Relaxed point defects in La5Ga2Sb2 (Cmce)

Each is one defect in a periodic cell, named by the atoms that it adds and removes. Nearby atoms may have rearranged, and its site needn't be the most stable one. Unless it was free, the lattice is the bulk crystal's, which may come from another functional.

One La vacancy (Ga12La29Sb12), relaxed in r2SCAN:
53
Lattice="0 -8.4013 8.4037 8.1211 12.602 0 -8.1211 12.602 0" pbc="T T T"
Sb -4.737 12.602 0
Sb 4.737 12.602 0
Sb -3.329 8.413 0.059
La 0 8.399 0.054
Sb 3.329 8.413 0.059
Ga 0 11.623 0.95
Ga 0 20.035 0.951
Ga 0 3.391 1.058
La -2.222 5.648 1.444
La 2.222 5.648 1.444
La -6.068 9.946 1.369
La 6.068 9.946 1.369
La -2.207 14.091 1.435
La 2.207 14.091 1.435
La -2.066 1.375 2.693
La 2.066 1.375 2.693
La -2.232 18.281 2.733
La 2.232 18.281 2.733
La -2.221 9.904 2.793
La 2.221 9.904 2.793
Ga 0 15.832 3.226
Ga 0 7.437 3.259
Ga 0 -1.074 3.461
La 0 -4.201 4.202
Sb -3.319 4.119 4.169
Sb 3.319 4.119 4.169
La 0 4.151 4.189
Sb -4.83 8.401 4.202
Sb 4.83 8.401 4.202
Sb -3.319 12.684 4.235
La 0 12.652 4.215
Sb 3.319 12.684 4.235
Ga 0 17.877 4.942
Ga 0 9.365 5.144
Ga 0 0.97 5.177
La -2.221 6.898 5.611
La 2.221 6.898 5.611
La -2.232 -1.478 5.67
La 2.232 -1.478 5.67
La -2.066 15.428 5.71
La 2.066 15.428 5.71
La -2.207 2.712 6.968
La 2.207 2.712 6.968
La -6.068 6.857 7.035
La 6.068 6.857 7.035
La -2.222 11.155 6.959
La 2.222 11.155 6.959
Ga 0 13.412 7.346
Ga 0 -3.232 7.452
Ga 0 5.18 7.454
Sb -3.329 8.389 8.344
Sb 3.329 8.389 8.344
La 0 8.404 8.35

One Ga vacancy (Ga11La30Sb12, net moment 5.5 μB), relaxed in r2SCAN:
53
Lattice="0 -8.4013 8.4037 8.1211 12.602 0 -8.1211 12.602 0" pbc="T T T"
Sb -4.819 12.605 0.049
Sb 4.819 12.605 0.049
La 0 16.775 0.004
La 0 -0.037 0.073
La 0 8.364 0.186
Ga 0 19.972 0.931
Ga 0 3.209 0.967
Ga 0 11.651 0.966
La -2.222 5.662 1.389
La 2.222 5.662 1.389
La -5.92 9.782 1.378
La 5.92 9.782 1.378
La -2.202 14.105 1.486
La 2.202 14.105 1.486
La -2.095 1.425 2.772
La 2.095 1.425 2.772
La -2.206 9.877 2.763
La 2.206 9.877 2.763
La -2.17 18.219 2.8
La 2.17 18.219 2.8
Ga 0 -1.079 3.153
Ga 0 7.498 3.247
Ga 0 15.809 3.286
La 0 4.485 4.108
La 0 -4.144 4.155
Sb -3.272 4.162 4.209
Sb 3.272 4.162 4.209
Sb -4.81 8.38 4.187
Sb 4.81 8.38 4.187
Sb -3.35 12.592 4.196
La 0 12.593 4.16
Sb 3.35 12.592 4.196
Ga 0 9.398 5.163
Ga 0 17.758 5.199
La -2.134 -1.504 5.597
La 2.134 -1.504 5.597
La -2.185 6.958 5.644
La 2.185 6.958 5.644
La -2.206 15.316 5.658
La 2.206 15.316 5.658
La -2.19 11.123 6.947
La 2.19 11.123 6.947
La -5.957 6.927 6.974
La 5.957 6.927 6.974
La -2.17 2.891 7.072
La 2.17 2.891 7.072
Ga 0 -3.217 7.419
Ga 0 13.535 7.407
Ga 0 5.207 7.451
Sb -3.262 0.034 8.314
Sb 3.262 0.034 8.314
Sb -3.306 8.404 8.396
Sb 3.306 8.404 8.396

One Sb vacancy (Ga12La30Sb11, net moment 6.6 μB), relaxed in r2SCAN:
53
Lattice="0 -8.4013 8.4037 8.1211 12.602 0 -8.1211 12.602 0" pbc="T T T"
Sb 4.786 12.602 0
La 8.09 12.602 0
Sb -3.341 16.714 0.032
La -0.013 16.807 0.008
Sb 3.305 16.8 0.03
Ga -0.008 3.249 0.96
Ga 0.022 11.613 0.963
Ga -0.003 20.014 0.969
La -2.207 5.701 1.429
La 2.185 5.662 1.41
La -5.995 9.918 1.441
La 5.937 9.858 1.419
La 2.168 14.05 1.448
La -2.078 14.028 1.455
La 2.182 1.491 2.689
La -2.205 1.494 2.757
La -2.169 9.835 2.774
La 2.19 9.861 2.77
La -2.18 18.225 2.799
La 2.163 18.243 2.805
Ga -0.002 -0.953 3.22
Ga 0.009 7.429 3.232
Ga -0.005 15.791 3.265
La -0.008 4.208 4.138
Sb -3.34 12.576 4.135
Sb 3.297 4.196 4.195
La -8.108 8.401 4.202
Sb -4.813 8.401 4.202
Sb 4.821 8.401 4.202
Sb 3.297 12.606 4.208
Sb -3.34 4.227 4.269
La -0.008 12.594 4.266
Ga -0.005 1.012 5.139
Ga 0.009 9.374 5.172
Ga -0.002 17.756 5.184
La -2.18 -1.422 5.604
La 2.163 -1.441 5.599
La 2.19 6.942 5.634
La -2.169 6.968 5.63
La -2.205 15.309 5.646
La 2.182 15.311 5.715
La -2.078 2.774 6.949
La 2.168 2.752 6.956
La -5.995 6.884 6.963
La 5.937 6.945 6.984
La -2.207 11.102 6.975
La 2.185 11.141 6.994
Ga -0.003 -3.212 7.435
Ga 0.022 5.19 7.44
Ga -0.008 13.554 7.444
La -0.013 -0.004 8.395
Sb 3.305 0.003 8.374
Sb -3.341 0.088 8.372
